Relaxed surfaces of VTi5N4 (Pmmm)

Miller indices refer to the conventional cell with roughly a = 2.9 Å, b = 4.2 Å, c = 8.8 Å. A slab's termination, or an adsorbate's site, needn't be the most stable one. Unless it was free, the lattice is the bulk crystal's, which may come from another functional.

A (103) slab (20 N, 25 Ti and 5 V atoms), relaxed in r2SCAN:
50
Lattice="4.1899 0 0 0 12.5576 0 0 0 23.3246" pbc="T T F"
N 2.095 2.03 7.318
N 0 12.334 7.322
Ti 0 1.859 7.435
N 2.095 6.232 7.372
N 0 8.416 7.396
Ti 2.095 12.546 7.538
Ti 2.095 4.121 7.566
Ti 0 6.428 7.585
Ti 2.095 8.302 7.571
V 0 10.328 7.725
Ti 0 12.454 9.443
N 2.095 4.169 9.546
Ti 2.095 6.266 9.525
Ti 2.095 2.052 9.558
Ti 0 4.269 9.634
N 0 6.297 9.608
V 0 8.322 9.612
N 0 10.4 9.61
Ti 2.095 10.436 9.617
N 2.095 12.513 9.575
N 2.095 2.068 11.632
Ti 2.095 4.149 11.592
N 0 8.275 11.64
Ti 0 10.306 11.577
Ti 0 2.194 11.747
N 0 4.225 11.685
V 0 6.25 11.662
Ti 2.095 8.35 11.732
N 2.095 10.431 11.693
Ti 2.095 12.529 11.662
N 0 2.099 13.715
Ti 2.095 2.064 13.708
V 0 4.178 13.712
N 0 6.203 13.717
Ti 0 8.231 13.691
N 2.095 12.544 13.749
Ti 2.095 6.233 13.799
N 2.095 8.33 13.778
Ti 2.095 10.448 13.767
Ti 0 0.046 13.882
V 0 2.172 15.6
Ti 0 6.072 15.74
Ti 2.095 4.197 15.753
Ti 2.095 8.379 15.759
Ti 2.095 12.511 15.786
N 0 4.084 15.929
Ti 0 10.641 15.89
N 0 0.166 16.002
N 2.095 6.267 15.952
N 2.095 10.469 16.006

A (103) slab with F added as an adsorbate (1 F, 40 N, 50 Ti and 10 V atoms), relaxed in r2SCAN with the first 60 atoms held:
101
Lattice="8.3797 0 0 0 12.5576 0 0 0 23.3246" pbc="T T F"
N 2.095 2.03 6.068
N 6.285 2.03 6.068
N 2.095 6.232 6.122
N 6.285 6.232 6.122
N 0 8.416 6.146
N 4.19 8.416 6.146
N 0 12.334 6.072
N 4.19 12.334 6.072
Ti 0 1.859 6.185
Ti 4.19 1.859 6.185
Ti 2.095 4.121 6.316
Ti 6.285 4.121 6.316
Ti 0 6.428 6.335
Ti 4.19 6.428 6.335
Ti 2.095 8.302 6.321
Ti 6.285 8.302 6.321
Ti 2.095 12.546 6.288
Ti 6.285 12.546 6.288
V 0 10.328 6.475
V 4.19 10.328 6.475
Ti 0 12.454 8.193
Ti 4.19 12.454 8.193
Ti 2.095 2.052 8.308
Ti 6.285 2.052 8.308
N 2.095 4.169 8.296
N 6.285 4.169 8.296
Ti 2.095 6.266 8.275
Ti 6.285 6.266 8.275
N 2.095 12.513 8.325
N 6.285 12.513 8.325
Ti 0 4.269 8.384
Ti 4.19 4.269 8.384
N 0 6.297 8.358
N 4.19 6.297 8.358
V 0 8.322 8.362
V 4.19 8.322 8.362
N 0 10.4 8.36
Ti 2.095 10.436 8.367
N 4.19 10.4 8.36
Ti 6.285 10.436 8.367
Ti 2.095 4.149 10.342
Ti 6.285 4.149 10.342
Ti 0 10.306 10.327
Ti 4.19 10.306 10.327
N 2.095 2.068 10.382
N 6.285 2.068 10.382
N 0 4.225 10.435
N 4.19 4.225 10.435
V 0 6.25 10.412
V 4.19 6.25 10.412
N 0 8.275 10.39
N 4.19 8.275 10.39
N 2.095 10.431 10.443
N 6.285 10.431 10.443
Ti 2.095 12.529 10.412
Ti 6.285 12.529 10.412
Ti 0 2.194 10.497
Ti 4.19 2.194 10.497
Ti 2.095 8.35 10.482
Ti 6.285 8.35 10.482
Ti 0.008 8.243 12.441
Ti 4.184 8.224 12.436
Ti 2.087 2.066 12.46
N 4.186 2.097 12.464
Ti 6.282 2.064 12.46
N 8.374 2.099 12.459
V 0.004 4.182 12.467
V 4.192 4.16 12.466
N 0.011 6.215 12.477
N 4.197 6.192 12.453
Ti 6.297 6.231 12.549
N 6.282 8.332 12.527
Ti 6.213 10.446 12.519
Ti 2.17 10.45 12.516
N 2.084 12.543 12.494
N 6.266 12.538 12.501
Ti 8.363 0.038 12.619
Ti 4.178 0.061 12.632
Ti 2.097 6.245 12.559
N 2.094 8.336 12.558
V 8.371 2.172 14.343
V 4.188 2.166 14.353
Ti 2.1 4.191 14.508
Ti 6.3 4.192 14.499
Ti 4.204 6.034 14.455
Ti 0.019 6.074 14.497
Ti 6.231 8.383 14.488
Ti 2.078 12.533 14.52
Ti 6.26 12.502 14.533
Ti 2.297 8.406 14.566
Ti 8.362 10.633 14.584
N 8.356 0.162 14.733
N 0.01 4.089 14.677
N 4.201 4.064 14.676
N 2.126 6.265 14.708
N 6.288 6.27 14.702
N 2.026 10.526 14.691
N 6.261 10.464 14.747
N 4.172 0.163 14.759
Ti 4.142 10.628 14.769
F 3.78 8.991 15.968

A (103) slab with F added as an adsorbate (1 F, 40 N, 50 Ti and 10 V atoms), relaxed in r2SCAN with the first 60 atoms held:
101
Lattice="8.3797 0 0 0 12.5576 0 0 0 23.3246" pbc="T T F"
N 2.095 2.03 6.068
N 6.285 2.03 6.068
N 2.095 6.232 6.122
N 6.285 6.232 6.122
N 0 8.416 6.146
N 4.19 8.416 6.146
N 0 12.334 6.072
N 4.19 12.334 6.072
Ti 0 1.859 6.185
Ti 4.19 1.859 6.185
Ti 2.095 4.121 6.316
Ti 6.285 4.121 6.316
Ti 0 6.428 6.335
Ti 4.19 6.428 6.335
Ti 2.095 8.302 6.321
Ti 6.285 8.302 6.321
Ti 2.095 12.546 6.288
Ti 6.285 12.546 6.288
V 0 10.328 6.475
V 4.19 10.328 6.475
Ti 0 12.454 8.193
Ti 4.19 12.454 8.193
Ti 2.095 2.052 8.308
Ti 6.285 2.052 8.308
N 2.095 4.169 8.296
N 6.285 4.169 8.296
Ti 2.095 6.266 8.275
Ti 6.285 6.266 8.275
N 2.095 12.513 8.325
N 6.285 12.513 8.325
Ti 0 4.269 8.384
Ti 4.19 4.269 8.384
N 0 6.297 8.358
N 4.19 6.297 8.358
V 0 8.322 8.362
V 4.19 8.322 8.362
N 0 10.4 8.36
Ti 2.095 10.436 8.367
N 4.19 10.4 8.36
Ti 6.285 10.436 8.367
Ti 2.095 4.149 10.342
Ti 6.285 4.149 10.342
Ti 0 10.306 10.327
Ti 4.19 10.306 10.327
N 2.095 2.068 10.382
N 6.285 2.068 10.382
N 0 4.225 10.435
N 4.19 4.225 10.435
V 0 6.25 10.412
V 4.19 6.25 10.412
N 0 8.275 10.39
N 4.19 8.275 10.39
N 2.095 10.431 10.443
N 6.285 10.431 10.443
Ti 2.095 12.529 10.412
Ti 6.285 12.529 10.412
Ti 0 2.194 10.497
Ti 4.19 2.194 10.497
Ti 2.095 8.35 10.482
Ti 6.285 8.35 10.482
N 0 6.187 12.447
Ti 0 8.22 12.424
Ti 4.19 8.245 12.441
N 0 2.097 12.463
Ti 2.098 2.063 12.46
N 4.19 2.096 12.459
Ti 6.282 2.063 12.46
V 0 4.157 12.463
V 4.19 4.183 12.471
N 4.19 6.217 12.482
N 2.092 8.334 12.546
N 6.288 8.334 12.546
Ti 2.015 10.449 12.518
Ti 6.365 10.449 12.518
N 2.092 12.539 12.497
N 6.288 12.539 12.497
Ti 4.19 0.033 12.62
Ti 0 0.062 12.631
Ti 2.103 6.24 12.555
Ti 6.277 6.24 12.555
V 4.19 2.174 14.343
V 0 2.167 14.351
Ti 0 6.031 14.448
Ti 2.101 4.194 14.503
Ti 6.279 4.194 14.503
Ti 4.19 6.083 14.504
Ti 1.905 8.397 14.528
Ti 6.475 8.397 14.528
Ti 2.093 12.517 14.529
Ti 6.287 12.517 14.529
Ti 4.19 10.623 14.597
N 4.19 0.157 14.733
N 0 4.064 14.674
N 4.19 4.093 14.678
N 2.074 6.27 14.705
N 6.306 6.27 14.705
N 2.107 10.498 14.737
N 6.273 10.498 14.737
Ti 0 10.649 14.742
N 0 0.172 14.756
F 0 8.871 15.821

A (103) slab with F added as an adsorbate (1 F, 40 N, 50 Ti and 10 V atoms), relaxed in r2SCAN with the first 60 atoms held:
101
Lattice="8.3797 0 0 0 12.5576 0 0 0 23.3246" pbc="T T F"
N 2.095 2.03 6.068
N 6.285 2.03 6.068
N 2.095 6.232 6.122
N 6.285 6.232 6.122
N 0 8.416 6.146
N 4.19 8.416 6.146
N 0 12.334 6.072
N 4.19 12.334 6.072
Ti 0 1.859 6.185
Ti 4.19 1.859 6.185
Ti 2.095 4.121 6.316
Ti 6.285 4.121 6.316
Ti 0 6.428 6.335
Ti 4.19 6.428 6.335
Ti 2.095 8.302 6.321
Ti 6.285 8.302 6.321
Ti 2.095 12.546 6.288
Ti 6.285 12.546 6.288
V 0 10.328 6.475
V 4.19 10.328 6.475
Ti 0 12.454 8.193
Ti 4.19 12.454 8.193
Ti 2.095 2.052 8.308
Ti 6.285 2.052 8.308
N 2.095 4.169 8.296
N 6.285 4.169 8.296
Ti 2.095 6.266 8.275
Ti 6.285 6.266 8.275
N 2.095 12.513 8.325
N 6.285 12.513 8.325
Ti 0 4.269 8.384
Ti 4.19 4.269 8.384
N 0 6.297 8.358
N 4.19 6.297 8.358
V 0 8.322 8.362
V 4.19 8.322 8.362
N 0 10.4 8.36
Ti 2.095 10.436 8.367
N 4.19 10.4 8.36
Ti 6.285 10.436 8.367
Ti 2.095 4.149 10.342
Ti 6.285 4.149 10.342
Ti 0 10.306 10.327
Ti 4.19 10.306 10.327
N 2.095 2.068 10.382
N 6.285 2.068 10.382
N 0 4.225 10.435
N 4.19 4.225 10.435
V 0 6.25 10.412
V 4.19 6.25 10.412
N 0 8.275 10.39
N 4.19 8.275 10.39
N 2.095 10.431 10.443
N 6.285 10.431 10.443
Ti 2.095 12.529 10.412
Ti 6.285 12.529 10.412
Ti 0 2.194 10.497
Ti 4.19 2.194 10.497
Ti 2.095 8.35 10.482
Ti 6.285 8.35 10.482
Ti 0 8.215 12.436
Ti 4.19 8.237 12.444
N 0 2.1 12.468
Ti 2.097 2.066 12.459
N 4.19 2.096 12.459
Ti 6.283 2.066 12.459
V 0 4.171 12.471
V 4.19 4.176 12.462
N 0 6.196 12.465
Ti 2.096 6.23 12.549
N 4.19 6.204 12.465
Ti 6.283 6.23 12.549
N 2.086 8.337 12.533
N 6.293 8.337 12.533
Ti 2.05 10.446 12.516
Ti 6.33 10.446 12.516
N 2.084 12.537 12.502
N 6.296 12.537 12.502
Ti 4.19 0.041 12.622
Ti 0 0.074 12.624
V 4.19 2.17 14.345
V 0 2.167 14.358
Ti 2.097 4.195 14.504
Ti 6.283 4.195 14.504
Ti 0 6.06 14.483
Ti 4.19 6.066 14.485
Ti 2.099 8.376 14.501
Ti 6.28 8.376 14.501
Ti 2.095 12.504 14.524
Ti 6.284 12.504 14.524
Ti 4.19 10.635 14.589
N 0 0.161 14.748
N 4.19 0.164 14.739
N 0 4.077 14.681
N 4.19 4.083 14.674
N 2.095 6.267 14.704
N 6.285 6.267 14.704
N 2.113 10.469 14.704
N 6.267 10.469 14.704
Ti 0 10.64 14.969
F 0 10.198 16.728
